Relaxed point defects in NiCo3Be2Si2 (Pn-3m)

Each is one defect in a periodic cell, named by the atoms that it adds and removes. Nearby atoms may have rearranged, and its site needn't be the most stable one. Unless it was free, the lattice is the bulk crystal's, which may come from another functional.

One interstitial H atom (Be8Co12HNi4Si8, net moment 7 μB), relaxed in r2SCAN with the lattice free:
33
Lattice="0.0044 5.3406 -5.355 0.0002 -10.684 -0.0027 -5.3954 -26.7098 -0.0022" pbc="T T T"
Co -2.699 -18.702 -5.353
Co -2.699 -15.994 -5.354
Co -2.664 -13.349 -5.353
Co -2.663 -10.662 -5.353
Si -4.01 -17.346 -4.05
Be -4.039 -25.348 -4.026
Si -4.034 -22.689 -4.033
Be -4.035 -20.034 -4.028
Be -1.344 -12.006 -4.042
Si -1.324 -9.323 -4.027
Be -1.326 -6.664 -4.027
Si -1.328 -4.005 -4.027
Co -5.375 -32.041 -2.684
Co -5.371 -29.393 -2.706
Co -5.373 -26.68 -2.693
Co -5.376 -24.021 -2.679
Ni -2.675 -18.687 -2.694
Co -2.675 -16.008 -2.692
Ni -2.682 -13.345 -2.693
Co -2.682 -10.669 -2.69
H -5.228 -28.049 -1.964
Be -3.851 -28.026 -1.284
Si -4.026 -25.362 -1.346
Be -4.037 -22.689 -1.349
Si -4.026 -20.017 -1.345
Be -1.336 -14.676 -1.348
Si -1.465 -12.003 -1.298
Be -1.337 -9.332 -1.346
Si -1.329 -6.664 -1.347
Co -5.381 -34.711 -0.007
Ni -5.382 -32.037 -0.008
Co -5.39 -29.358 -0.024
Ni -5.39 -26.696 -0.017
